Relaxed point defects in CsSrP (Pnma)

Each is one defect in a periodic cell, named by the atoms that it adds and removes. Nearby atoms may have rearranged, and its site needn't be the most stable one. Unless it was free, the lattice is the bulk crystal's, which may come from another functional.

One P vacancy (Cs16P15Sr16, charge +1), relaxed in r2SCAN:
47
Lattice="-9.2508 0 8.6891 -9.2508 0 -8.6891 0 -10.5903 8.6891" pbc="T T T"
P -7.555 -1.308 -5.279
Sr -10.631 -1.326 -5.061
Sr -7.892 -3.961 -3.655
P -10.968 -3.971 -3.402
Cs -4.732 -1.357 -2.978
Cs -14.001 -1.327 -2.963
Cs -9.337 -6.591 -1.381
Cs -9.408 -1.347 -1.39
P -6.33 -3.962 -0.942
Sr -12.509 -3.956 -0.704
Sr -5.984 -6.621 0.703
Sr -15.237 -1.327 0.701
Sr -5.982 -1.436 0.769
P -12.195 -6.635 0.915
P -12.166 -1.318 0.949
P -2.944 -1.309 0.919
Cs -9.103 -9.273 1.316
Cs -9.15 -3.983 1.378
Cs -4.473 -4.004 2.99
Cs -13.717 -3.948 2.984
P -7.548 -6.63 3.402
P -7.538 -1.322 3.4
Sr -10.627 -6.617 3.624
Sr -10.603 -1.333 3.65
Sr -7.941 -9.257 4.942
Sr -7.878 -3.988 5.039
P -10.947 -9.268 5.28
P -10.95 -3.976 5.273
Cs -14.007 -6.611 5.717
Cs -4.689 -6.596 5.721
Cs -9.447 -6.589 7.318
Cs -9.339 -1.35 7.3
P -15.577 -9.27 7.743
P -6.33 -3.986 7.753
Sr -12.519 -9.266 7.985
Sr -3.169 -9.27 8.003
Sr -12.507 -3.98 7.983
Sr -5.98 -6.515 9.451
P -12.169 -6.615 9.642
Cs -9.189 -9.271 10.079
Cs -9.153 -3.96 10.065
Cs -13.747 -9.272 11.665
Cs -4.503 -9.268 11.694
P -7.543 -6.612 12.086
Sr -10.61 -6.614 12.342
Sr -7.882 -9.265 13.74
P -10.958 -9.267 13.988

One P vacancy (Cs16P15Sr16, charge +2, atomic moments summing to 0.2 μB), relaxed in r2SCAN:
47
Lattice="-9.2508 0 8.6891 -9.2508 0 -8.6891 0 -10.5903 8.6891" pbc="T T T"
P -7.551 -1.302 -5.282
Sr -10.653 -1.32 -5.077
Sr -7.887 -3.949 -3.67
P -10.971 -3.962 -3.408
Cs -14.011 -1.329 -2.974
Cs -4.708 -1.329 -2.936
Cs -9.317 -6.557 -1.4
Cs -9.425 -1.363 -1.401
P -6.34 -3.967 -0.948
Sr -12.511 -3.931 -0.71
Sr -5.974 -6.627 0.696
Sr -15.225 -1.319 0.7
P -12.233 -6.641 0.898
Sr -5.984 -1.57 0.854
P -12.15 -1.312 0.949
P -2.978 -1.302 0.902
Cs -9.062 -9.272 1.265
Cs -9.188 -3.99 1.38
Cs -4.45 -4.055 3.019
Cs -13.691 -3.897 3.024
P -7.545 -6.639 3.401
P -7.555 -1.32 3.41
Sr -10.648 -6.627 3.609
Sr -10.606 -1.341 3.663
Sr -7.991 -9.263 4.837
Sr -7.874 -3.999 5.021
P -10.948 -9.269 5.267
P -10.955 -3.987 5.271
Cs -14.016 -6.609 5.712
Cs -4.666 -6.611 5.769
Cs -9.441 -6.578 7.297
Cs -9.309 -1.383 7.285
P -15.573 -9.27 7.735
P -6.342 -3.978 7.746
Sr -12.528 -9.266 7.966
Sr -3.026 -9.272 8.037
Sr -12.506 -4.001 7.972
Sr -5.987 -6.381 9.536
P -12.152 -6.621 9.635
Cs -9.229 -9.273 10.099
Cs -9.186 -3.957 10.064
Cs -13.73 -9.267 11.639
Cs -4.519 -9.268 11.708
P -7.559 -6.615 12.097
Sr -10.609 -6.605 12.346
Sr -7.887 -9.263 13.757
P -10.966 -9.268 13.995

One Sr vacancy (Cs16P16Sr15, charge -2), relaxed in r2SCAN:
47
Lattice="-9.2508 0 8.6891 -9.2508 0 -8.6891 0 -10.5903 8.6891" pbc="T T T"
P -7.55 -1.669 -5.465
Sr -10.59 -1.398 -5.065
Sr -7.936 -4.083 -3.661
P -10.978 -4.029 -3.393
Cs -13.941 -1.314 -3.013
Cs -4.99 -1.105 -2.973
Cs -8.928 -0.803 -1.894
Cs -9.376 -6.691 -1.199
P -6.281 -3.905 -1.035
Sr -12.482 -3.967 -0.733
Sr -5.995 -6.512 0.605
Sr -15.244 -1.438 0.627
Sr -5.948 -1.366 0.805
P -12.176 -1.303 0.944
P -12.15 -6.542 0.993
P -2.902 -1.386 0.993
Cs -9.172 -3.706 1.167
Cs -8.882 -9.278 1.972
Cs -4.503 -4.048 3.037
Cs -13.755 -3.913 3.057
P -7.542 -6.266 3.193
P -7.589 -1.24 3.467
Sr -10.578 -6.556 3.609
Sr -10.676 -1.29 3.701
Sr -7.923 -3.864 5.017
P -11.226 -9.262 5.185
P -10.957 -3.933 5.295
Cs -4.993 -6.829 5.724
Cs -13.916 -6.641 5.69
Cs -9.007 -7.067 6.881
Cs -9.369 -1.243 7.492
P -6.289 -4.036 7.682
P -15.635 -9.278 7.82
Sr -12.541 -9.28 7.974
Sr -12.478 -3.958 7.951
P -6.194 -9.262 8.111
Sr -3.186 -9.26 8.147
Sr -5.943 -6.577 9.5
P -12.17 -6.637 9.604
Cs -9.168 -4.223 9.871
Cs -9.193 -9.285 10.077
Cs -14.032 -9.263 11.573
Cs -4.638 -9.266 11.656
P -7.585 -6.698 12.155
Sr -10.676 -6.662 12.379
Sr -7.941 -9.261 13.819
P -11.051 -9.269 14.019

One Sr vacancy (Cs16P16Sr15, charge -1, atomic moments summing to 0.4 μB), relaxed in r2SCAN:
47
Lattice="-9.2508 0 8.6891 -9.2508 0 -8.6891 0 -10.5903 8.6891" pbc="T T T"
P -7.559 -1.648 -5.438
Sr -10.591 -1.467 -5.106
Sr -7.935 -4.095 -3.647
P -10.981 -4.027 -3.392
Cs -13.959 -1.329 -3.002
Cs -4.962 -1.121 -2.948
Cs -8.937 -0.84 -1.871
Cs -9.379 -6.688 -1.212
P -6.287 -3.911 -1.016
Sr -12.481 -3.969 -0.731
Sr -5.991 -6.523 0.606
Sr -15.247 -1.433 0.629
Sr -5.943 -1.389 0.818
P -12.178 -1.302 0.931
P -12.157 -6.553 0.982
P -2.899 -1.378 0.984
Cs -9.172 -3.707 1.168
Cs -8.883 -9.277 1.905
Cs -4.506 -4.056 3.036
Cs -13.759 -3.9 3.059
P -7.55 -6.287 3.212
P -7.577 -1.243 3.467
Sr -10.577 -6.48 3.562
Sr -10.673 -1.289 3.697
Sr -7.925 -3.855 5.022
P -11.215 -9.265 5.139
P -10.961 -3.934 5.296
Cs -4.969 -6.818 5.742
Cs -13.945 -6.615 5.691
Cs -9.021 -7.023 6.898
Cs -9.37 -1.248 7.473
P -6.302 -4.03 7.679
P -15.62 -9.278 7.814
Sr -12.564 -9.28 8.03
Sr -12.474 -3.962 7.955
P -6.204 -9.263 8.141
Sr -3.173 -9.262 8.127
Sr -5.947 -6.552 9.509
P -12.16 -6.64 9.597
Cs -9.172 -4.215 9.884
Cs -9.19 -9.285 10.105
Cs -14.036 -9.269 11.615
Cs -4.61 -9.263 11.601
P -7.575 -6.695 12.155
Sr -10.672 -6.664 12.377
Sr -7.938 -9.262 13.813
P -11.05 -9.27 14.013

One interstitial P atom (Cs16P17Sr16, charge +1), loosely relaxed in r2SCAN:
49
Lattice="-9.2508 0 8.6891 -9.2508 0 -8.6891 0 -10.5903 8.6891" pbc="T T T"
P -7.477 -1.339 -5.319
Sr -10.525 -1.364 -5.092
Sr -7.841 -3.966 -3.575
P -10.858 -3.93 -3.454
Cs -13.916 -1.116 -3.141
Cs -4.749 -1.343 -2.932
Cs -9.251 -1.232 -1.43
Cs -9.458 -6.616 -1.346
P -6.281 -3.991 -0.902
Sr -12.327 -3.609 -0.841
P -12.887 -6.227 0.603
Sr -5.953 -6.613 0.712
Sr -15.069 -1.404 0.707
Sr -5.969 -1.376 0.748
P -12.043 -1.197 1.009
P -2.892 -1.24 0.955
Cs -9.016 -9.331 1.342
Cs -9.123 -3.879 1.291
Cs -13.462 -9.234 2.969
Cs -4.442 -4.005 3.061
P -7.62 -6.607 3.325
Cs -13.715 -3.954 3.279
P -7.55 -1.254 3.381
Sr -10.589 -6.537 3.744
Sr -10.625 -1.34 3.75
Sr -7.871 -3.931 4.814
Sr -7.873 -9.274 4.96
P -10.916 -9.212 5.235
P -10.85 -4.002 5.383
Cs -14.009 -6.65 5.815
Cs -4.851 -6.605 5.882
P -6.044 -3.678 7.234
Cs -9.182 -6.593 7.345
Cs -9.312 -1.384 7.38
P -6.431 -9.472 7.675
P -15.528 -9.303 7.814
Sr -3.377 -9.305 7.893
Sr -12.487 -9.219 7.988
Sr -12.441 -3.968 8.065
P -5.561 -4.847 9.041
P -12.107 -6.608 9.651
Sr -6.381 -7.444 9.856
Cs -8.825 -4.078 10.092
Cs -9.384 -9.343 10.153
Cs -13.772 -9.225 11.712
P -7.639 -6.696 12.41
Sr -10.653 -6.62 12.402
Sr -7.911 -9.321 13.849
P -10.997 -9.299 14.046

One interstitial P atom (Cs16P17Sr16, charge +3), loosely relaxed in r2SCAN:
49
Lattice="-9.2508 0 8.6891 -9.2508 0 -8.6891 0 -10.5903 8.6891" pbc="T T T"
P -7.573 -1.262 -5.285
Sr -10.507 -1.262 -4.786
Sr -7.844 -4.006 -3.756
P -10.881 -3.956 -3.427
Cs -4.707 -1.382 -3.118
Cs -14.028 -1.285 -2.908
Cs -9.264 -6.536 -1.417
Cs -9.138 -1.374 -1.293
P -6.434 -4.197 -1.062
Sr -12.504 -3.883 -0.754
P -5.67 -0.202 -0.042
P -3.722 -1 0.465
Sr -5.972 -6.687 0.719
Sr -15.201 -1.307 0.737
P -12.136 -6.546 0.976
P -12.11 -1.32 0.958
Cs -9.088 -9.198 1.31
Sr -6.47 -2.513 1.328
Cs -9.582 -4.128 1.481
Cs -13.732 -3.974 2.982
Cs -4.078 -3.982 3.03
P -7.532 -6.541 3.381
Sr -10.639 -6.663 3.73
P -7.638 -1.352 3.701
Sr -10.651 -1.303 3.683
Sr -7.877 -9.182 4.902
Sr -7.923 -4.03 5.134
P -10.884 -9.27 5.341
P -11.008 -3.992 5.306
Cs -4.675 -6.447 5.617
Cs -13.983 -6.728 5.685
Cs -9.358 -1.323 7.297
Cs -9.394 -6.629 7.402
P -6.033 -9.048 7.528
P -15.539 -9.289 7.787
Sr -3.042 -8.937 7.816
Sr -12.66 -4.052 7.836
P -6.316 -3.95 7.783
Sr -12.437 -9.28 8.035
Sr -5.909 -6.446 9.434
P -12.144 -6.518 9.622
Cs -8.904 -9.38 10.093
Cs -9.074 -3.961 10.051
Cs -13.691 -9.233 11.644
Cs -4.57 -9.255 11.695
P -7.485 -6.65 12.03
Sr -10.524 -6.665 12.279
Sr -7.866 -9.223 13.823
P -10.906 -9.223 13.91

One interstitial P atom (Cs16P17Sr16, charge -1), loosely relaxed in r2SCAN:
49
Lattice="-9.2508 0 8.6891 -9.2508 0 -8.6891 0 -10.5903 8.6891" pbc="T T T"
P -7.544 -1.312 -5.201
Sr -10.559 -1.337 -4.956
Sr -7.869 -3.998 -3.559
P -10.914 -3.985 -3.299
Cs -13.796 -1.051 -3.108
Cs -4.723 -1.372 -2.964
Cs -9.341 -6.699 -1.356
Cs -9.352 -1.309 -1.294
P -6.32 -3.999 -0.899
Sr -12.696 -3.957 -0.666
Sr -15.26 -1.385 0.65
Sr -5.981 -1.368 0.707
Sr -5.978 -6.589 0.764
P -12.104 -6.725 1.01
P -2.9 -1.362 1.031
P -12.201 -1.312 0.964
Cs -9.316 -4.019 1.244
Cs -9.104 -9.316 1.393
Cs -13.828 -4.02 3.074
Cs -4.495 -3.975 3.161
P -7.632 -1.219 3.232
P -7.56 -6.649 3.417
Sr -10.678 -1.294 3.627
Sr -10.61 -6.635 3.719
Sr -8.008 -3.849 4.637
Sr -7.886 -9.276 5.107
P -11 -3.949 5.293
P -10.919 -9.251 5.376
Cs -13.979 -6.649 5.768
Cs -4.954 -6.489 6.01
P -6.223 -3.276 6.9
Cs -9.139 -6.402 7.319
Cs -9.332 -1.43 7.389
P -6.312 -9.352 7.771
P -15.567 -9.211 7.815
Sr -3.23 -9.323 7.991
Sr -12.508 -3.996 8.047
Sr -12.514 -9.224 8.083
P -6.393 -4.416 8.744
P -12.151 -6.604 9.719
Sr -5.936 -6.998 9.752
Cs -9.2 -9.189 10.026
Cs -9.32 -4.037 10.334
Cs -4.328 -9.322 11.652
Cs -13.845 -9.238 11.757
P -7.6 -6.711 12.32
Sr -10.664 -6.683 12.482
Sr -7.895 -9.358 13.795
P -10.983 -9.329 14.02

One interstitial P atom (Cs16P17Sr16, charge +2, atomic moments summing to 0.4 μB), loosely relaxed in r2SCAN:
49
Lattice="-9.2508 0 8.6891 -9.2508 0 -8.6891 0 -10.5903 8.6891" pbc="T T T"
P -7.466 -1.334 -5.334
Sr -10.508 -1.358 -5.089
Sr -7.835 -3.946 -3.56
P -10.856 -3.921 -3.468
Cs -13.905 -1.09 -3.121
Cs -4.749 -1.401 -2.962
Cs -9.392 -6.614 -1.379
Cs -9.243 -1.239 -1.408
P -6.284 -3.991 -0.883
Sr -12.283 -3.609 -0.881
P -12.97 -6.23 0.495
Sr -5.945 -6.595 0.746
Sr -15.116 -1.2 0.735
Sr -5.966 -1.383 0.753
P -12.09 -1.221 0.999
P -2.888 -1.224 0.962
Cs -9.106 -3.89 1.311
Cs -9.045 -9.278 1.367
Cs -13.369 -9.22 2.988
Cs -4.431 -3.964 3.026
Cs -13.75 -3.933 3.119
P -7.588 -6.57 3.393
P -7.544 -1.257 3.399
Sr -10.632 -1.343 3.752
Sr -10.527 -6.542 3.863
Sr -7.874 -3.891 4.878
Sr -7.846 -9.288 4.969
P -10.89 -9.224 5.265
P -10.875 -3.981 5.375
Cs -4.807 -6.632 5.742
Cs -14.019 -6.592 5.804
Cs -9.173 -6.636 7.398
P -6.002 -3.637 7.37
Cs -9.357 -1.341 7.409
P -6.421 -9.499 7.665
P -15.541 -9.247 7.805
Sr -3.389 -9.337 7.858
Sr -12.483 -9.187 7.981
Sr -12.441 -3.966 8.07
P -5.654 -5.163 8.829
P -12.101 -6.604 9.662
Sr -6.441 -7.621 9.933
Cs -8.848 -4.075 10.111
Cs -9.465 -9.388 10.177
Cs -13.736 -9.225 11.723
P -7.632 -6.675 12.421
Sr -10.642 -6.611 12.397
Sr -7.915 -9.32 13.843
P -10.999 -9.293 14.031

One interstitial Cs atom (Cs17P16Sr16, charge +1), loosely relaxed in r2SCAN:
49
Lattice="-9.2508 0 8.6891 -9.2508 0 -8.6891 0 -10.5903 8.6891" pbc="T T T"
P -7.638 -1.346 -5.504
Sr -10.573 -1.351 -4.975
Sr -7.888 -4.096 -3.696
P -10.879 -4.018 -3.351
Cs -13.815 -1.349 -2.962
Cs -5.944 -1.342 -2.844
Cs -9.24 -6.645 -1.311
Cs -9.399 -1.35 -1.317
P -6.233 -4.065 -0.893
Sr -12.394 -3.995 -0.649
Sr -5.913 -6.751 0.767
Sr -15.035 -1.355 0.758
Sr -5.872 -1.352 0.822
P -12.099 -6.558 1.032
P -12.004 -1.349 0.997
P -2.842 -1.349 1.065
Cs -9.117 -9.327 1.337
Cs -8.994 -4.043 1.396
Cs -4.434 -4.034 3.042
Cs -13.607 -3.913 3.123
P -7.44 -6.665 3.421
P -7.377 -1.349 3.479
Sr -10.363 -1.346 3.553
Sr -10.513 -6.674 3.665
Sr -7.888 -9.187 4.997
Sr -7.737 -4.064 5.056
P -10.882 -9.276 5.333
P -10.737 -4.112 5.347
Cs -13.903 -6.65 5.742
Cs -4.643 -6.638 5.758
Cs -11.961 -1.361 6.503
Cs -9.252 -6.653 7.381
Cs -8.645 -1.359 7.386
P -15.435 -9.326 7.758
P -6.236 -9.226 7.81
P -6.186 -3.971 7.756
Sr -12.395 -9.291 8.042
Sr -3.185 -9.093 8.142
Sr -12.439 -4.204 8.147
Sr -5.914 -6.54 9.458
P -12.103 -6.728 9.732
Cs -9.112 -3.96 10.02
Cs -8.994 -9.249 10.078
Cs -4.434 -9.263 11.726
Cs -13.612 -9.382 11.815
P -7.445 -6.626 12.11
Sr -10.516 -6.627 12.362
Sr -7.74 -9.228 13.74
P -10.747 -9.192 14.033

One interstitial Sr atom (Cs16P16Sr17, charge +2), relaxed in r2SCAN:
49
Lattice="-9.2508 0 8.6891 -9.2508 0 -8.6891 0 -10.5903 8.6891" pbc="T T T"
P -7.536 -1.462 -5.374
Sr -10.619 -1.325 -5.032
P -11.045 -3.986 -3.434
Sr -8.029 -3.981 -3.419
Cs -13.945 -1.336 -3.001
Cs -4.777 -1.334 -3.04
Cs -9.411 -6.666 -1.32
Cs -9.409 -1.297 -1.318
P -6.412 -3.988 -0.905
Sr -12.503 -3.982 -0.694
Sr -15.128 -1.079 0.573
Sr -6.015 -6.643 0.697
Sr -6.019 -1.33 0.7
P -12.131 -6.67 0.944
P -2.964 -1.352 0.929
P -12.136 -1.294 0.95
Cs -9.111 -9.311 1.36
Cs -9.099 -3.99 1.416
Sr -16.195 -3.984 1.978
Cs -4.641 -3.986 2.96
Cs -13.108 -3.989 3.051
P -7.503 -6.662 3.434
P -7.506 -1.304 3.432
Sr -10.53 -6.7 3.683
Sr -10.529 -1.273 3.681
Sr -7.845 -9.303 5.024
Sr -7.844 -3.983 5.047
P -10.898 -9.308 5.266
P -10.84 -3.986 5.378
Cs -14.02 -6.622 5.653
Cs -4.692 -6.625 5.697
Cs -9.279 -6.601 7.349
Cs -9.288 -1.352 7.332
P -6.292 -9.372 7.663
P -15.538 -9.196 7.658
P -6.347 -3.987 7.838
Sr -3.208 -9.357 7.934
Sr -12.456 -9.194 7.934
Sr -12.68 -3.985 7.864
Sr -5.877 -6.893 9.264
P -12.214 -6.606 9.615
Cs -10.042 -3.963 9.959
Cs -9.135 -9.252 10.053
Cs -4.435 -9.314 11.663
Cs -13.675 -9.243 11.676
P -7.525 -6.51 11.992
Sr -10.613 -6.634 12.339
Sr -7.842 -9.248 13.707
P -10.894 -9.249 13.952

One interstitial Sr atom (Cs16P16Sr17, charge +1, atomic moments summing to 0.2 μB), relaxed in r2SCAN:
49
Lattice="-9.2508 0 8.6891 -9.2508 0 -8.6891 0 -10.5903 8.6891" pbc="T T T"
P -7.607 -1.365 -5.433
Sr -10.624 -1.328 -5.035
P -11 -3.984 -3.414
Sr -7.886 -3.971 -3.406
Cs -4.811 -1.436 -3.12
Cs -13.93 -1.334 -2.982
Cs -9.406 -6.648 -1.347
Cs -9.415 -1.316 -1.332
P -6.432 -3.987 -0.792
Sr -12.511 -3.985 -0.672
Sr -15.153 -1.081 0.58
Sr -6.014 -6.647 0.708
Sr -6.02 -1.326 0.704
P -12.132 -6.732 0.904
P -2.964 -1.368 0.928
P -12.138 -1.241 0.914
Cs -9.153 -9.281 1.341
Cs -9.113 -3.992 1.431
Sr -16.101 -3.981 2.145
Cs -12.965 -3.997 2.948
Cs -4.628 -3.986 2.959
P -7.506 -1.319 3.442
P -7.505 -6.649 3.45
Sr -10.538 -6.688 3.683
Sr -10.534 -1.286 3.679
Sr -7.861 -9.303 5.012
Sr -7.821 -3.981 5.081
P -10.913 -9.29 5.258
P -10.807 -3.982 5.401
Cs -14.068 -6.528 5.587
Cs -4.685 -6.631 5.706
Cs -9.277 -6.602 7.361
Cs -9.29 -1.352 7.353
P -6.313 -9.374 7.659
P -15.562 -9.189 7.655
Sr -3.237 -9.395 7.907
Sr -12.488 -9.158 7.91
Sr -12.689 -3.987 7.863
P -6.353 -3.983 7.894
Sr -5.899 -6.887 9.27
P -12.212 -6.596 9.62
Cs -9.17 -9.267 10.036
Cs -9.964 -3.969 9.976
Cs -4.448 -9.311 11.667
Cs -13.677 -9.244 11.675
P -7.587 -6.598 11.947
Sr -10.614 -6.628 12.346
Sr -7.856 -9.257 13.696
P -10.905 -9.264 13.943

P in place of one Cs atom (Cs15P17Sr16, charge +2), loosely relaxed in r2SCAN:
48
Lattice="-9.2508 0 8.6891 -9.2508 0 -8.6891 0 -10.5903 8.6891" pbc="T T T"
P -7.646 -0.568 -5.916
Sr -10.658 -1.036 -5.29
P -10.927 -3.874 -3.528
Sr -7.995 -4.415 -3.345
Cs -13.819 -1.336 -3.01
Cs -4.824 -1.284 -3.025
Cs -9.434 -1.375 -1.404
P -6.304 -3.95 -0.944
Cs -9.422 -7.034 -0.83
Sr -12.454 -4.046 -0.759
Sr -5.83 -6.513 0.572
Sr -15.08 -1.452 0.589
Sr -6.092 -1.334 0.685
P -12.361 -6.596 0.928
P -12.088 -1.377 0.93
P -3.101 -1.363 0.937
P -7.898 -9.269 1.509
Cs -9.15 -3.981 1.488
P -7.645 -7.375 2.763
Cs -4.476 -3.957 2.938
Cs -13.74 -4.029 2.957
Sr -10.665 -6.91 3.398
P -7.548 -1.262 3.484
Sr -10.66 -1.307 3.716
Sr -8.033 -9.259 5.101
P -10.928 -4.11 5.161
Sr -7.995 -3.565 5.346
P -11.097 -9.274 5.357
Cs -13.803 -6.65 5.693
Cs -4.8 -6.665 5.676
Cs -9.443 -6.586 7.31
P -6.392 -9.281 7.69
P -6.307 -4.014 7.758
Sr -12.455 -3.902 7.916
Cs -9.406 -0.94 7.862
Sr -12.422 -9.283 8.143
Sr -3.297 -9.277 8.066
P -15.723 -9.276 8.263
Sr -6.098 -6.636 9.372
P -12.089 -6.582 9.619
Cs -9.12 -9.292 10.06
Cs -9.167 -3.989 10.206
Cs -13.707 -9.27 11.639
Cs -4.712 -9.279 11.618
P -7.54 -6.72 12.179
Sr -10.65 -6.677 12.403
Sr -8.003 -9.286 13.823
P -11.019 -9.283 14.043

P in place of one Cs atom (Cs15P17Sr16, charge +4), loosely relaxed in r2SCAN:
48
Lattice="-9.2508 0 8.6891 -9.2508 0 -8.6891 0 -10.5903 8.6891" pbc="T T T"
P -7.715 -0.5 -6.003
Sr -10.753 -1.089 -5.223
P -10.915 -3.84 -3.549
Sr -7.988 -4.433 -3.341
Cs -13.862 -1.334 -2.999
Cs -4.808 -1.305 -2.992
Cs -9.437 -1.406 -1.359
P -6.301 -3.925 -0.953
Cs -9.462 -6.985 -0.891
Sr -12.445 -4.064 -0.784
Sr -5.813 -6.407 0.549
Sr -15.068 -1.565 0.567
Sr -6.082 -1.324 0.683
P -12.337 -6.614 0.92
P -12.131 -1.371 0.929
P -3.076 -1.36 0.931
Cs -9.163 -3.961 1.49
P -7.459 -9.274 1.649
P -7.719 -7.447 2.675
Cs -4.485 -3.926 2.944
Cs -13.732 -4.045 2.951
Sr -10.746 -6.878 3.444
P -7.559 -1.266 3.462
Sr -10.663 -1.328 3.716
P -10.923 -4.133 5.141
Sr -8.107 -9.265 5.172
P -11.111 -9.277 5.365
Sr -8 -3.536 5.356
Cs -4.797 -6.657 5.699
Cs -13.823 -6.633 5.7
Cs -9.443 -6.561 7.338
P -6.403 -9.281 7.658
P -6.304 -4.041 7.739
Cs -9.461 -0.958 7.817
Sr -12.45 -3.893 7.901
Sr -12.357 -9.286 8.136
Sr -3.317 -9.28 8.059
P -15.793 -9.279 8.396
Sr -6.095 -6.642 9.371
P -12.128 -6.602 9.624
Cs -9.1 -9.286 10.034
Cs -9.222 -3.999 10.189
Cs -4.712 -9.281 11.6
Cs -13.534 -9.276 11.701
P -7.554 -6.711 12.157
Sr -10.658 -6.652 12.404
Sr -8.028 -9.284 13.711
P -10.989 -9.281 14.064

P in place of one Cs atom (Cs15P17Sr16, charge -2), loosely relaxed in r2SCAN:
48
Lattice="-9.2508 0 8.6891 -9.2508 0 -8.6891 0 -10.5903 8.6891" pbc="T T T"
P -8.179 -0.13 -6.552
Sr -10.581 -1.107 -5.243
P -7.378 -1.532 -4.969
Sr -7.982 -4.118 -3.53
P -11.004 -3.981 -3.398
Cs -13.901 -1.34 -3.091
Cs -4.655 -1.342 -2.826
Cs -9.349 -1.269 -1.492
Cs -9.375 -6.916 -1.07
P -6.374 -4.054 -0.89
Sr -12.523 -3.938 -0.706
Sr -15.228 -1.206 0.572
Sr -6.067 -6.761 0.704
Sr -6.111 -1.324 0.665
P -12.287 -6.561 0.935
P -3.137 -1.365 0.932
P -12.136 -1.285 0.948
Cs -9.182 -3.92 1.352
Cs -4.602 -3.996 2.946
Cs -13.766 -3.937 2.971
P -7.503 -6.411 3.442
P -7.602 -1.272 3.368
Sr -10.53 -6.748 3.484
Sr -10.642 -1.294 3.707
Sr -7.942 -9.219 4.742
Sr -7.959 -3.848 5.107
P -10.979 -9.206 5.307
P -11 -3.973 5.294
Cs -13.923 -6.559 5.656
Cs -4.756 -6.611 5.717
Cs -9.357 -6.569 7.288
P -15.42 -9.235 7.452
Cs -9.373 -0.963 7.575
P -6.353 -9.237 7.707
P -6.338 -3.92 7.752
Sr -12.482 -9.235 7.965
Sr -12.542 -4.009 8.036
Sr -3.28 -9.248 8.076
Sr -6.058 -6.58 9.355
P -12.217 -6.642 9.654
Cs -9.211 -9.251 9.99
Cs -9.075 -3.758 10.129
Cs -13.892 -9.363 11.695
Cs -4.58 -9.233 11.677
P -7.594 -6.622 12.042
Sr -10.657 -6.597 12.339
Sr -7.918 -9.238 13.663
P -11.027 -9.229 13.984

P in place of one Cs atom (Cs15P17Sr16, charge -4), relaxed in r2SCAN:
48
Lattice="-9.2508 0 8.6891 -9.2508 0 -8.6891 0 -10.5903 8.6891" pbc="T T T"
Sr -10.336 -0.789 -5.665
P -7.348 -1.578 -5.054
Sr -7.96 -4.101 -3.526
P -11.01 -4.12 -3.265
Cs -13.776 -1.384 -3.101
Cs -4.674 -1.196 -2.718
Cs -9.328 -1.262 -1.65
Cs -9.346 -6.804 -1.246
P -6.444 -4.14 -0.841
Sr -12.637 -3.84 -0.633
Sr -6.307 -6.958 0.749
Sr -6.091 -1.374 0.692
Sr -15.574 -0.979 0.754
P -12.392 -6.407 0.94
P -3.144 -1.536 0.938
P -12.213 -1.22 0.991
P -9.128 -9.277 1.337
Cs -9.228 -3.944 1.395
Sr -10.333 -7.159 3.016
Cs -4.529 -4.102 3.026
Cs -13.793 -3.855 3.034
P -7.592 -1.289 3.396
P -7.345 -6.356 3.618
Sr -10.639 -1.31 3.708
Sr -7.931 -9.26 4.378
Sr -7.964 -3.846 5.152
P -10.938 -9.264 5.254
P -11.012 -3.836 5.417
Cs -13.757 -6.57 5.595
Cs -4.678 -6.733 5.957
Cs -9.341 -6.657 7.065
P -15.305 -9.273 7.351
Cs -9.354 -1.148 7.43
P -6.311 -9.269 7.881
P -6.447 -3.81 7.854
Sr -12.451 -9.271 7.953
Sr -12.637 -4.1 8.052
Sr -2.682 -9.267 8.445
Sr -6.085 -6.574 9.379
P -12.207 -6.719 9.672
Cs -9.185 -9.275 9.958
Cs -9.22 -4.001 10.091
Cs -4.648 -9.268 11.65
Cs -13.654 -9.273 11.767
P -7.586 -6.653 12.084
Sr -10.635 -6.64 12.4
Sr -7.892 -9.265 13.697
P -10.974 -9.268 13.998

P in place of one Cs atom (Cs15P17Sr16, charge +3, atomic moments summing to 0.4 μB), loosely relaxed in r2SCAN:
48
Lattice="-9.2508 0 8.6891 -9.2508 0 -8.6891 0 -10.5903 8.6891" pbc="T T T"
P -7.677 -0.541 -5.967
Sr -10.71 -1.071 -5.252
P -10.916 -3.848 -3.539
Sr -7.988 -4.424 -3.346
Cs -13.841 -1.321 -2.998
Cs -4.81 -1.294 -3.003
Cs -9.436 -1.387 -1.372
Cs -9.45 -6.997 -0.878
P -6.302 -3.938 -0.946
Sr -12.448 -4.052 -0.774
Sr -5.813 -6.458 0.561
Sr -15.065 -1.513 0.575
Sr -6.087 -1.328 0.686
P -12.344 -6.606 0.921
P -12.106 -1.374 0.934
P -3.09 -1.358 0.931
Cs -9.161 -3.971 1.496
P -7.689 -9.274 1.555
P -7.678 -7.411 2.718
Cs -4.478 -3.933 2.949
Cs -13.729 -4.046 2.955
Sr -10.709 -6.893 3.427
P -7.556 -1.255 3.475
Sr -10.663 -1.318 3.715
Sr -8.075 -9.269 5.128
P -10.926 -4.122 5.155
P -11.104 -9.278 5.368
Sr -8 -3.542 5.352
Cs -4.805 -6.667 5.679
Cs -13.81 -6.648 5.7
Cs -9.442 -6.577 7.321
P -6.405 -9.281 7.669
P -6.303 -4.031 7.746
Cs -9.447 -0.96 7.823
Sr -12.452 -3.902 7.915
Sr -12.389 -9.285 8.147
Sr -3.314 -9.277 8.053
P -15.754 -9.279 8.338
Sr -6.091 -6.641 9.373
P -12.104 -6.593 9.628
Cs -9.106 -9.286 10.048
Cs -9.191 -3.995 10.198
Cs -4.706 -9.277 11.609
Cs -13.627 -9.28 11.678
P -7.547 -6.718 12.169
Sr -10.657 -6.659 12.405
Sr -8.016 -9.281 13.782
P -11.01 -9.282 14.042
